Relaxed structures from a DFT study of these cases:
- a single Au adatom on bare cubic TaN(100), distorted
- a 2-atom Au cluster on bare cubic TaN(100), distorted
- a 3-atom Au cluster on bare cubic TaN(100), distorted
- a 4-atom Au cluster on bare cubic TaN(100), distorted
- a 5-atom Au cluster on bare cubic TaN(100), distorted
- a 6-atom Au cluster on bare cubic TaN(100), distorted

They can include metastable forms and reference structures, such as a clean host or a free molecule. Learned potentials proposed many of the starting structures, and made any amorphous part.

A slab (Au3N48Ta48, net moment 0.2 μB), relaxed in r2SCAN+rVV10 with the first 32 atoms held:
99
Lattice="12.4087 0 0 0 12.4087 0 0 0 23.4" pbc="T T F"
N 0 0 2
N 3.102 0 2
N 6.204 0 2
N 9.307 0 2
Ta 1.551 1.551 2
Ta 4.653 1.551 2
Ta 7.755 1.551 2
Ta 10.858 1.551 2
N 0 3.102 2
N 3.102 3.102 2
N 6.204 3.102 2
N 9.307 3.102 2
Ta 1.551 4.653 2
Ta 4.653 4.653 2
Ta 7.755 4.653 2
Ta 10.858 4.653 2
N 0 6.204 2
N 3.102 6.204 2
N 6.204 6.204 2
N 9.307 6.204 2
Ta 1.551 7.755 2
Ta 4.653 7.755 2
Ta 7.755 7.755 2
Ta 10.858 7.755 2
N 0 9.306 2
N 3.102 9.306 2
N 6.204 9.306 2
N 9.307 9.306 2
Ta 1.551 10.858 2
Ta 4.653 10.858 2
Ta 7.755 10.858 2
Ta 10.858 10.858 2
Ta 2.903 0.011 4.137
Ta 9.14 0.002 4.085
N 4.634 1.364 4.135
N 10.85 1.403 4.089
N 7.76 1.725 4.133
N 1.562 1.755 4.108
Ta 3.288 3.107 4.138
Ta 9.453 3.112 4.125
N 1.56 4.472 4.137
N 4.616 4.843 4.108
N 10.842 4.84 4.145
Ta 2.894 6.213 4.121
Ta 9.142 6.215 4.125
N 4.61 7.584 4.133
N 7.74 7.934 4.134
N 1.558 7.955 4.11
Ta 3.284 9.325 4.135
Ta 9.451 9.308 4.128
N 1.561 10.675 4.143
N 7.749 10.696 4.119
N 10.85 11.018 4.1
N 4.638 11.068 4.102
Ta 0.125 0.005 4.199
Ta 6.074 3.091 4.237
N 7.745 4.496 4.156
Ta 0.124 6.211 4.231
N 10.845 7.591 4.173
Ta 6.065 9.328 4.235
Ta 6.348 0.009 4.306
Ta 12.274 3.105 4.288
Ta 6.295 6.212 4.252
Ta 12.273 9.319 4.297
N 9.374 0.005 6.176
Ta 1.447 1.562 6.199
Ta 4.691 1.602 6.215
Ta 10.95 4.568 6.243
Ta 1.485 4.651 6.22
Ta 4.743 4.677 6.211
Ta 7.651 4.731 6.239
Ta 1.478 7.743 6.206
Ta 4.738 7.713 6.226
Ta 7.644 7.665 6.228
Ta 1.455 10.832 6.22
Ta 4.696 10.789 6.196
N 9.276 3.129 6.326
Ta 10.942 7.835 6.256
N 9.271 9.288 6.321
N 3.038 -0.001 6.376
Ta 7.641 1.401 6.365
Ta 10.929 1.664 6.351
N 3.119 3.12 6.417
N 3.08 6.202 6.408
N 9.296 6.206 6.375
N 3.121 9.285 6.415
Ta 10.933 10.742 6.359
Ta 7.648 11.001 6.354
N 12.39 12.404 6.455
N 6.236 3.093 6.597
N 12.376 6.202 6.613
N 6.235 9.308 6.589
N 5.997 12.403 6.588
N 0.086 3.139 6.685
N 0.086 9.261 6.687
N 6.158 6.199 6.789
Au 8.222 12.401 8.69
Au 10.624 1.454 8.946
Au 10.623 10.935 8.954

A slab (Au3N48Ta48), relaxed in RPBE with the first 32 atoms held:
99
Lattice="12.4087 0 0 0 12.4087 0 0 0 23.4" pbc="T T F"
N 0 0 2
N 3.102 0 2
N 6.204 0 2
N 9.307 0 2
Ta 1.551 1.551 2
Ta 4.653 1.551 2
Ta 7.755 1.551 2
Ta 10.858 1.551 2
N 0 3.102 2
N 3.102 3.102 2
N 6.204 3.102 2
N 9.307 3.102 2
Ta 1.551 4.653 2
Ta 4.653 4.653 2
Ta 7.755 4.653 2
Ta 10.858 4.653 2
N 0 6.204 2
N 3.102 6.204 2
N 6.204 6.204 2
N 9.307 6.204 2
Ta 1.551 7.755 2
Ta 4.653 7.755 2
Ta 7.755 7.755 2
Ta 10.858 7.755 2
N 0 9.306 2
N 3.102 9.306 2
N 6.204 9.306 2
N 9.307 9.306 2
Ta 1.551 10.858 2
Ta 4.653 10.858 2
Ta 7.755 10.858 2
Ta 10.858 10.858 2
Ta 9.166 0 4.137
N 10.851 1.407 4.136
N 10.851 11.001 4.136
Ta 2.945 0 4.183
N 4.653 1.371 4.155
N 1.547 1.722 4.162
N 7.753 1.706 4.162
Ta 3.253 3.095 4.187
Ta 9.433 3.097 4.186
N 1.548 4.476 4.168
N 7.744 4.497 4.179
N 4.624 4.811 4.164
N 10.846 4.812 4.185
Ta 2.932 6.204 4.17
Ta 9.164 6.204 4.178
N 4.624 7.597 4.164
N 10.846 7.596 4.185
N 1.548 7.932 4.168
N 7.744 7.911 4.179
Ta 3.253 9.313 4.186
Ta 9.433 9.311 4.186
N 1.547 10.686 4.162
N 7.753 10.703 4.163
N 4.653 11.038 4.155
Ta 0.098 -0.001 4.258
Ta 6.086 3.087 4.284
Ta 12.277 3.093 4.34
Ta 0.111 6.204 4.263
Ta 6.284 6.204 4.277
Ta 6.086 9.321 4.284
Ta 12.278 9.315 4.34
Ta 6.345 0 4.353
N 9.371 0 6.276
Ta 1.48 1.568 6.292
Ta 4.671 1.607 6.291
Ta 10.934 4.612 6.325
Ta 1.498 4.665 6.302
Ta 4.734 4.696 6.313
Ta 7.654 4.73 6.319
Ta 1.497 7.744 6.302
Ta 4.734 7.712 6.313
Ta 7.655 7.678 6.319
Ta 10.934 7.797 6.325
Ta 1.48 10.84 6.292
Ta 4.671 10.801 6.29
Ta 7.659 1.429 6.444
N 9.268 3.126 6.423
N 9.268 9.281 6.423
Ta 7.659 10.978 6.444
N 3.052 0 6.495
Ta 10.923 1.655 6.464
N 3.113 3.13 6.539
N 3.087 6.204 6.529
N 9.303 6.204 6.492
N 3.114 9.279 6.538
Ta 10.923 10.754 6.463
N 12.403 0 6.565
N 6.019 0 6.661
N 6.219 3.101 6.711
N 6.219 9.307 6.71
N 0.074 3.148 6.758
N 12.394 6.204 6.755
N 0.074 9.261 6.758
N 6.175 6.204 6.936
Au 8.155 0 8.862
Au 10.63 1.527 9.125
Au 10.63 10.881 9.125

A slab (Au3N48Ta48, net moment 0.1 μB), relaxed in r2SCAN+rVV10 with the first 32 atoms held:
99
Lattice="12.4087 0 0 0 12.4087 0 0 0 23.4" pbc="T T F"
N 0 0 2
N 3.102 0 2
N 6.204 0 2
N 9.307 0 2
Ta 1.551 1.551 2
Ta 4.653 1.551 2
Ta 7.755 1.551 2
Ta 10.858 1.551 2
N 0 3.102 2
N 3.102 3.102 2
N 6.204 3.102 2
N 9.307 3.102 2
Ta 1.551 4.653 2
Ta 4.653 4.653 2
Ta 7.755 4.653 2
Ta 10.858 4.653 2
N 0 6.204 2
N 3.102 6.204 2
N 6.204 6.204 2
N 9.307 6.204 2
Ta 1.551 7.755 2
Ta 4.653 7.755 2
Ta 7.755 7.755 2
Ta 10.858 7.755 2
N 0 9.306 2
N 3.102 9.306 2
N 6.204 9.306 2
N 9.307 9.306 2
Ta 1.551 10.858 2
Ta 4.653 10.858 2
Ta 7.755 10.858 2
Ta 10.858 10.858 2
Ta 2.908 0.029 4.136
Ta 9.172 0.009 4.133
N 4.63 1.383 4.131
N 10.86 1.409 4.116
N 7.757 1.727 4.1
N 1.556 1.774 4.102
Ta 3.297 3.12 4.136
Ta 9.463 3.122 4.088
N 1.569 4.481 4.142
N 7.755 4.513 4.085
N 10.855 4.836 4.126
N 4.626 4.867 4.11
Ta 2.909 6.228 4.126
Ta 9.153 6.209 4.122
N 4.64 7.581 4.134
N 7.771 7.944 4.138
N 1.586 7.964 4.114
Ta 3.315 9.328 4.135
Ta 9.466 9.329 4.121
N 1.591 10.687 4.129
N 10.869 11.049 4.131
N 4.622 11.068 4.107
Ta 0.135 0.031 4.235
Ta 6.315 0.003 4.25
Ta 6.074 3.137 4.213
Ta 0.129 6.207 4.235
N 10.854 7.604 4.169
Ta 6.076 9.321 4.212
Ta 12.309 9.315 4.25
N 7.771 10.698 4.175
Ta 12.256 3.115 4.317
Ta 6.334 6.201 4.295
Ta 7.663 1.436 6.214
Ta 1.515 1.489 6.2
Ta 4.764 1.489 6.215
N 9.223 3.096 6.196
Ta 4.758 4.624 6.206
Ta 1.495 4.723 6.219
Ta 7.654 7.646 6.241
Ta 4.721 7.746 6.216
Ta 1.449 7.78 6.21
Ta 10.965 7.835 6.248
Ta 1.466 10.825 6.218
Ta 10.964 10.769 6.227
Ta 4.75 10.888 6.211
N 9.332 6.229 6.303
Ta 7.65 10.924 6.252
Ta 10.964 1.7 6.426
N 3.165 3.099 6.369
Ta 10.94 4.469 6.364
Ta 7.676 4.756 6.436
N 3.075 6.223 6.399
N 3.126 9.311 6.386
N 9.315 9.309 6.37
N 3.09 12.39 6.42
N 9.306 12.403 6.369
N 6.24 3.077 6.524
N 12.373 0.011 6.59
N 0.213 3.103 6.589
N 12.354 6.188 6.601
N 6.231 9.302 6.596
N 6.102 6.223 6.679
N 0.049 9.315 6.782
N 6.175 12.388 6.806
Au 10.534 3.011 8.769
Au 8.261 4.773 8.939
Au 9.763 4.123 11.041

A slab (Au3N48Ta48, net moment 0.2 μB), relaxed in RPBE with the first 32 atoms held:
99
Lattice="12.4087 0 0 0 12.4087 0 0 0 23.4" pbc="T T F"
N 0 0 2
N 3.102 0 2
N 6.204 0 2
N 9.307 0 2
Ta 1.551 1.551 2
Ta 4.653 1.551 2
Ta 7.755 1.551 2
Ta 10.858 1.551 2
N 0 3.102 2
N 3.102 3.102 2
N 6.204 3.102 2
N 9.307 3.102 2
Ta 1.551 4.653 2
Ta 4.653 4.653 2
Ta 7.755 4.653 2
Ta 10.858 4.653 2
N 0 6.204 2
N 3.102 6.204 2
N 6.204 6.204 2
N 9.307 6.204 2
Ta 1.551 7.755 2
Ta 4.653 7.755 2
Ta 7.755 7.755 2
Ta 10.858 7.755 2
N 0 9.306 2
N 3.102 9.306 2
N 6.204 9.306 2
N 9.307 9.306 2
Ta 1.551 10.858 2
Ta 4.653 10.858 2
Ta 7.755 10.858 2
Ta 10.858 10.858 2
N 7.758 1.696 4.148
Ta 9.435 3.119 4.143
N 7.752 4.516 4.123
Ta 2.934 0.021 4.192
N 4.634 1.396 4.159
N 10.854 1.412 4.159
N 1.539 1.746 4.154
Ta 3.259 3.112 4.186
N 1.544 4.481 4.155
N 4.646 4.834 4.162
N 10.87 4.81 4.153
Ta 2.945 6.207 4.178
Ta 9.183 6.188 4.183
N 4.662 7.581 4.158
N 10.862 7.605 4.19
N 1.587 7.928 4.165
N 7.762 7.906 4.176
Ta 3.287 9.311 4.185
Ta 9.439 9.308 4.177
N 1.587 10.697 4.158
N 7.772 10.701 4.198
N 4.62 11.037 4.161
N 10.866 11.01 4.182
Ta 9.198 12.407 4.185
Ta 0.115 0.019 4.276
Ta 6.09 3.127 4.253
Ta 0.123 6.203 4.273
Ta 6.09 9.316 4.25
Ta 12.329 9.304 4.276
Ta 6.294 12.398 4.271
Ta 12.257 3.102 4.377
Ta 6.332 6.184 4.361
Ta 7.653 1.435 6.306
Ta 1.534 1.505 6.291
Ta 4.76 1.469 6.3
N 9.217 3.091 6.301
Ta 1.518 4.716 6.29
Ta 4.731 4.656 6.298
Ta 7.679 7.685 6.322
Ta 1.461 7.81 6.312
Ta 4.713 7.75 6.296
Ta 10.969 7.844 6.328
Ta 1.464 10.809 6.307
Ta 10.957 10.775 6.324
Ta 4.746 10.915 6.316
Ta 7.649 10.928 6.335
N 9.347 6.22 6.415
Ta 10.95 1.689 6.522
N 3.159 3.093 6.471
Ta 10.924 4.495 6.454
N 3.08 6.231 6.52
N 3.13 9.317 6.493
N 9.303 9.31 6.475
N 3.088 12.383 6.536
N 9.311 12.402 6.47
N 6.218 3.084 6.606
Ta 7.687 4.753 6.555
N 12.385 0.009 6.692
N 0.191 3.108 6.675
N 12.379 6.197 6.69
N 6.22 9.307 6.709
N 6.126 6.239 6.778
N 0.032 9.316 6.952
N 6.189 12.391 6.988
Au 10.552 3.009 8.936
Au 8.167 4.739 9.141
Au 9.597 3.882 11.314

A slab (Au4N48Ta48), relaxed in PBEsol with the first 32 atoms held:
100
Lattice="12.4087 0 0 0 12.4087 0 0 0 23.4" pbc="T T F"
N 0 0 2
N 3.102 0 2
N 6.204 0 2
N 9.307 0 2
Ta 1.551 1.551 2
Ta 4.653 1.551 2
Ta 7.755 1.551 2
Ta 10.858 1.551 2
N 0 3.102 2
N 3.102 3.102 2
N 6.204 3.102 2
N 9.307 3.102 2
Ta 1.551 4.653 2
Ta 4.653 4.653 2
Ta 7.755 4.653 2
Ta 10.858 4.653 2
N 0 6.204 2
N 3.102 6.204 2
N 6.204 6.204 2
N 9.307 6.204 2
Ta 1.551 7.755 2
Ta 4.653 7.755 2
Ta 7.755 7.755 2
Ta 10.858 7.755 2
N 0 9.306 2
N 3.102 9.306 2
N 6.204 9.306 2
N 9.307 9.306 2
Ta 1.551 10.858 2
Ta 4.653 10.858 2
Ta 7.755 10.858 2
Ta 10.858 10.858 2
Ta 0.14 0 4.149
Ta 2.93 0 4.136
Ta 9.15 0 4.088
N 4.639 1.372 4.103
N 10.852 1.398 4.068
N 1.554 1.729 4.096
N 7.763 1.713 4.13
N 1.551 4.479 4.119
N 7.741 4.483 4.115
N 4.632 4.815 4.117
N 10.844 4.821 4.133
Ta 2.935 6.204 4.121
Ta 9.155 6.204 4.142
N 4.632 7.594 4.116
N 10.844 7.587 4.133
N 1.551 7.93 4.119
N 7.742 7.925 4.115
N 1.554 10.68 4.096
N 7.762 10.695 4.13
N 4.639 11.036 4.103
N 10.852 11.01 4.068
Ta 6.344 0 4.248
Ta 3.246 3.09 4.151
Ta 6.08 3.078 4.214
Ta 9.447 3.101 4.152
Ta 0.106 6.204 4.208
Ta 6.303 6.204 4.203
Ta 3.246 9.319 4.151
Ta 6.079 9.331 4.214
Ta 9.447 9.307 4.152
Ta 12.279 3.083 4.251
Ta 12.279 9.325 4.251
N 9.353 0 6.168
Ta 4.687 1.605 6.192
Ta 10.93 4.65 6.224
Ta 1.506 4.688 6.202
Ta 4.734 4.659 6.205
Ta 7.701 4.7 6.199
Ta 1.506 7.72 6.202
Ta 4.733 7.75 6.204
Ta 7.7 7.708 6.199
Ta 10.93 7.758 6.224
Ta 4.687 10.804 6.192
N 3.122 0 6.32
N 12.253 0 6.257
Ta 7.649 1.444 6.33
Ta 1.465 1.465 6.3
Ta 10.88 1.678 6.299
Ta 10.88 10.731 6.299
Ta 1.465 10.943 6.3
Ta 7.65 10.964 6.33
N 3.114 3.118 6.412
N 9.269 3.145 6.369
N 3.108 6.204 6.419
N 9.304 6.204 6.43
N 3.114 9.29 6.412
N 9.269 9.263 6.369
N 6.055 0 6.538
N 0.069 3.145 6.548
N 0.069 9.264 6.547
N 6.231 3.107 6.582
N 6.187 6.204 6.646
N 12.405 6.204 6.628
N 6.23 9.302 6.582
Au 8.434 0 8.619
Au 0.919 0 8.653
Au 10.859 1.417 8.938
Au 10.859 10.991 8.938

A slab (Au4N48Ta48), relaxed in PBEsol with the first 32 atoms held:
100
Lattice="12.4087 0 0 0 12.4087 0 0 0 23.4" pbc="T T F"
N 0 0 2
N 3.102 0 2
N 6.204 0 2
N 9.307 0 2
Ta 1.551 1.551 2
Ta 4.653 1.551 2
Ta 7.755 1.551 2
Ta 10.858 1.551 2
N 0 3.102 2
N 3.102 3.102 2
N 6.204 3.102 2
N 9.307 3.102 2
Ta 1.551 4.653 2
Ta 4.653 4.653 2
Ta 7.755 4.653 2
Ta 10.858 4.653 2
N 0 6.204 2
N 3.102 6.204 2
N 6.204 6.204 2
N 9.307 6.204 2
Ta 1.551 7.755 2
Ta 4.653 7.755 2
Ta 7.755 7.755 2
Ta 10.858 7.755 2
N 0 9.306 2
N 3.102 9.306 2
N 6.204 9.306 2
N 9.307 9.306 2
Ta 1.551 10.858 2
Ta 4.653 10.858 2
Ta 7.755 10.858 2
Ta 10.858 10.858 2
Ta 2.954 -0.001 4.146
N 4.664 1.373 4.117
N 10.849 1.392 4.103
N 1.559 1.724 4.105
N 7.761 1.71 4.103
Ta 3.27 3.096 4.131
Ta 9.468 3.112 4.09
N 1.568 4.475 4.109
N 7.763 4.493 4.106
N 4.645 4.83 4.112
N 10.859 4.822 4.117
Ta 2.948 6.209 4.135
Ta 9.161 6.185 4.145
N 4.65 7.59 4.11
N 10.861 7.585 4.123
N 1.562 7.93 4.118
N 7.769 7.919 4.117
Ta 3.269 9.315 4.125
Ta 9.468 9.312 4.12
N 1.56 10.693 4.122
N 7.763 10.68 4.131
N 4.657 11.032 4.119
N 10.862 11.024 4.132
Ta 9.151 12.399 4.103
Ta 0.1 0.004 4.239
Ta 6.102 3.107 4.194
Ta 12.272 3.103 4.239
Ta 0.116 6.189 4.22
Ta 6.338 6.196 4.235
Ta 6.096 9.322 4.214
Ta 12.289 9.316 4.232
Ta 6.349 12.404 4.259
N 9.357 0.085 6.201
Ta 1.544 1.511 6.192
Ta 4.703 1.512 6.198
N 9.253 3.109 6.179
Ta 1.526 4.716 6.195
Ta 4.723 4.662 6.197
Ta 4.706 7.745 6.196
Ta 7.67 7.682 6.21
Ta 1.488 7.765 6.206
Ta 10.947 7.802 6.208
Ta 4.718 10.843 6.208
Ta 1.484 10.877 6.213
Ta 7.68 1.468 6.308
Ta 10.97 1.677 6.313
Ta 10.956 4.563 6.315
Ta 7.678 4.725 6.341
N 9.294 9.23 6.291
Ta 10.888 10.792 6.306
Ta 7.726 10.918 6.301
N 3.149 3.1 6.392
N 6.176 3.081 6.45
N 3.092 6.231 6.437
N 9.326 6.207 6.353
N 3.121 9.307 6.408
N 0.183 3.12 6.499
N 3.089 12.38 6.459
N 12.385 0.014 6.563
N 6.136 6.224 6.614
N 12.399 6.205 6.589
N 0.04 9.313 6.637
N 6.231 9.3 6.56
N 6.143 12.375 6.618
Au 9.254 11.224 8.602
Au 10.504 3.089 8.653
Au 8.316 1.362 8.934
Au 7.915 4.116 8.882

A slab (Au4N48Ta48), relaxed in PBEsol with the first 32 atoms held:
100
Lattice="12.4087 0 0 0 12.4087 0 0 0 23.4" pbc="T T F"
N 0 0 2
N 3.102 0 2
N 6.204 0 2
N 9.307 0 2
Ta 1.551 1.551 2
Ta 4.653 1.551 2
Ta 7.755 1.551 2
Ta 10.858 1.551 2
N 0 3.102 2
N 3.102 3.102 2
N 6.204 3.102 2
N 9.307 3.102 2
Ta 1.551 4.653 2
Ta 4.653 4.653 2
Ta 7.755 4.653 2
Ta 10.858 4.653 2
N 0 6.204 2
N 3.102 6.204 2
N 6.204 6.204 2
N 9.307 6.204 2
Ta 1.551 7.755 2
Ta 4.653 7.755 2
Ta 7.755 7.755 2
Ta 10.858 7.755 2
N 0 9.306 2
N 3.102 9.306 2
N 6.204 9.306 2
N 9.307 9.306 2
Ta 1.551 10.858 2
Ta 4.653 10.858 2
Ta 7.755 10.858 2
Ta 10.858 10.858 2
N 4.507 1.497 4.096
N 11.014 1.458 4.086
N 1.537 1.71 4.118
N 7.747 1.744 4.12
N 7.788 4.433 4.104
N 4.658 4.775 4.083
N 10.812 4.784 4.062
Ta 0.159 6.071 4.136
Ta 2.933 6.083 4.134
N 4.664 7.549 4.097
N 10.863 7.551 4.083
N 1.542 7.821 4.086
N 7.746 7.894 4.113
N 1.571 10.644 4.116
N 7.783 10.784 4.133
N 4.611 11.014 4.112
N 10.851 11.014 4.132
Ta 2.931 12.407 4.132
Ta 6.263 0.066 4.179
Ta 9.239 0.08 4.154
Ta 6.058 3.094 4.249
Ta 9.476 3.056 4.2
Ta 0.042 3.277 4.185
Ta 3.032 3.286 4.165
Ta 6.316 6.142 4.199
Ta 9.161 6.169 4.153
Ta 3.223 9.253 4.157
Ta 6.085 9.306 4.197
Ta 9.454 9.292 4.161
Ta 12.303 9.264 4.231
Ta 0.142 12.393 4.207
N 1.549 4.643 4.958
Ta 1.498 1.465 6.199
Ta 10.816 1.543 6.187
Ta 4.759 1.573 6.203
Ta 7.726 1.583 6.204
Ta 7.697 4.686 6.192
Ta 7.704 7.815 6.197
Ta 4.737 7.861 6.196
Ta 10.853 7.867 6.184
Ta 4.723 10.835 6.199
Ta 1.488 10.882 6.2
Ta 7.696 10.864 6.214
Ta 10.915 10.866 6.218
N 3.081 3.014 6.35
Ta 4.675 4.598 6.326
Ta 10.89 4.579 6.317
N 12.354 6.233 6.281
N 3.145 6.268 6.254
Ta 1.514 7.773 6.316
N 0.051 3.039 6.417
N 9.281 6.24 6.388
N 3.124 9.349 6.432
N 3.116 12.386 6.402
N 9.274 3.098 6.478
N 6.196 6.245 6.506
N 9.293 9.354 6.472
N 9.28 12.393 6.468
N 6.215 0.005 6.573
N 6.252 3.098 6.599
N 6.236 9.345 6.642
N 12.404 9.339 6.575
N 12.37 12.407 6.589
Ta 1.525 4.748 6.98
Au 3.582 4.612 8.796
Au 11.876 4.628 8.825
Au 1.543 6.796 8.826
Au 1.537 4.659 10.543

A slab (Au4N48Ta48), relaxed in PBEsol with the first 32 atoms held:
100
Lattice="12.4087 0 0 0 12.4087 0 0 0 23.4" pbc="T T F"
N 0 0 2
N 3.102 0 2
N 6.204 0 2
N 9.307 0 2
Ta 1.551 1.551 2
Ta 4.653 1.551 2
Ta 7.755 1.551 2
Ta 10.858 1.551 2
N 0 3.102 2
N 3.102 3.102 2
N 6.204 3.102 2
N 9.307 3.102 2
Ta 1.551 4.653 2
Ta 4.653 4.653 2
Ta 7.755 4.653 2
Ta 10.858 4.653 2
N 0 6.204 2
N 3.102 6.204 2
N 6.204 6.204 2
N 9.307 6.204 2
Ta 1.551 7.755 2
Ta 4.653 7.755 2
Ta 7.755 7.755 2
Ta 10.858 7.755 2
N 0 9.306 2
N 3.102 9.306 2
N 6.204 9.306 2
N 9.307 9.306 2
Ta 1.551 10.858 2
Ta 4.653 10.858 2
Ta 7.755 10.858 2
Ta 10.858 10.858 2
Ta 2.939 -0.001 4.136
Ta 9.159 0 4.097
N 4.644 1.372 4.107
N 10.855 1.398 4.083
N 1.548 1.728 4.11
N 7.761 1.713 4.112
Ta 3.255 3.1 4.141
Ta 9.455 3.093 4.145
N 1.556 4.479 4.112
N 7.748 4.482 4.118
N 4.638 4.82 4.117
N 10.839 4.829 4.125
Ta 2.935 6.204 4.13
Ta 9.148 6.204 4.134
N 4.638 7.588 4.116
N 10.839 7.579 4.124
N 1.556 7.929 4.112
N 7.747 7.926 4.117
Ta 3.255 9.309 4.141
Ta 9.455 9.315 4.145
N 1.548 10.679 4.11
N 7.761 10.695 4.112
N 4.644 11.036 4.108
N 10.855 11.009 4.083
Ta 0.104 -0.001 4.201
Ta 6.352 0 4.24
Ta 6.085 3.082 4.219
Ta 12.266 3.097 4.239
Ta 0.12 6.204 4.194
Ta 6.312 6.204 4.205
Ta 6.085 9.326 4.219
Ta 12.266 9.31 4.239
N 9.375 -0.001 6.191
Ta 1.49 1.556 6.192
Ta 4.669 1.608 6.195
Ta 10.933 4.602 6.217
Ta 1.501 4.657 6.195
Ta 4.717 4.653 6.203
Ta 7.676 4.707 6.201
Ta 7.676 7.701 6.201
Ta 1.501 7.752 6.195
Ta 4.718 7.755 6.202
Ta 10.932 7.805 6.217
Ta 4.669 10.8 6.195
Ta 1.49 10.852 6.192
Ta 7.665 1.427 6.347
N 9.274 3.124 6.338
N 9.275 9.284 6.338
Ta 7.664 10.98 6.347
N 3.057 0 6.404
Ta 10.921 1.641 6.381
N 3.11 3.124 6.447
N 3.089 6.204 6.417
N 9.3 6.204 6.39
N 3.11 9.284 6.447
Ta 10.921 10.768 6.381
N 6.027 0 6.484
N 12.405 0 6.451
N 0.067 3.134 6.579
N 6.226 3.091 6.569
N 6.166 6.204 6.639
N 12.399 6.204 6.573
N 0.067 9.274 6.579
N 6.226 9.317 6.569
Au 8.109 0 8.683
Au 10.544 1.444 8.934
Au 10.545 10.968 8.933
Au 9.492 0.001 10.992

A slab (Au4N48Ta48, net moment 0.5 μB), relaxed in r2SCAN+rVV10 with the first 32 atoms held:
100
Lattice="12.4087 0 0 0 12.4087 0 0 0 23.4" pbc="T T F"
N 0 0 2
N 3.102 0 2
N 6.204 0 2
N 9.307 0 2
Ta 1.551 1.551 2
Ta 4.653 1.551 2
Ta 7.755 1.551 2
Ta 10.858 1.551 2
N 0 3.102 2
N 3.102 3.102 2
N 6.204 3.102 2
N 9.307 3.102 2
Ta 1.551 4.653 2
Ta 4.653 4.653 2
Ta 7.755 4.653 2
Ta 10.858 4.653 2
N 0 6.204 2
N 3.102 6.204 2
N 6.204 6.204 2
N 9.307 6.204 2
Ta 1.551 7.755 2
Ta 4.653 7.755 2
Ta 7.755 7.755 2
Ta 10.858 7.755 2
N 0 9.306 2
N 3.102 9.306 2
N 6.204 9.306 2
N 9.307 9.306 2
Ta 1.551 10.858 2
Ta 4.653 10.858 2
Ta 7.755 10.858 2
Ta 10.858 10.858 2
Ta 2.897 0.012 4.125
Ta 9.125 0 4.078
N 4.625 1.365 4.129
N 10.836 1.409 4.061
N 7.766 1.726 4.147
N 1.565 1.752 4.11
Ta 3.277 3.108 4.148
Ta 9.449 3.128 4.134
N 1.549 4.471 4.148
N 4.623 4.838 4.11
N 10.857 4.836 4.146
Ta 2.908 6.213 4.118
Ta 9.146 6.207 4.131
N 4.622 7.581 4.136
N 7.733 7.931 4.123
N 1.544 7.956 4.117
Ta 3.278 9.312 4.143
Ta 9.451 9.298 4.138
N 1.568 10.674 4.103
N 7.757 10.69 4.133
N 10.838 11.015 4.067
N 4.625 11.057 4.097
Ta 0.145 0.007 4.166
Ta 6.064 3.082 4.233
N 7.73 4.488 4.153
N 10.851 7.591 4.185
Ta 6.056 9.331 4.231
Ta 6.339 0.005 4.302
Ta 12.281 3.081 4.305
Ta 0.12 6.213 4.255
Ta 6.297 6.207 4.253
Ta 12.274 9.34 4.308
N 9.342 0.004 6.157
Ta 4.694 1.61 6.212
Ta 10.95 4.617 6.243
Ta 1.506 4.683 6.23
Ta 4.756 4.683 6.215
Ta 7.68 4.718 6.235
Ta 1.504 7.706 6.213
Ta 4.756 7.705 6.23
Ta 7.676 7.674 6.221
Ta 4.698 10.784 6.196
N 12.216 0 6.284
Ta 1.423 1.456 6.325
Ta 10.888 1.691 6.321
Ta 10.949 7.778 6.263
N 9.268 9.264 6.345
Ta 10.889 10.716 6.324
Ta 1.419 10.939 6.319
N 3.097 12.406 6.277
Ta 7.626 1.397 6.373
N 3.116 3.11 6.396
N 9.271 3.142 6.353
N 3.105 6.201 6.436
N 9.309 6.203 6.42
N 3.116 9.293 6.378
Ta 7.629 11.002 6.364
N 0.095 3.145 6.626
N 6.243 3.103 6.609
N 0.095 9.251 6.622
N 6.242 9.297 6.599
N 6 12.404 6.609
N 12.396 6.199 6.682
N 6.189 6.197 6.789
Au 0.995 12.396 8.692
Au 8.41 12.393 8.665
Au 10.86 1.431 8.961
Au 10.863 10.957 8.967
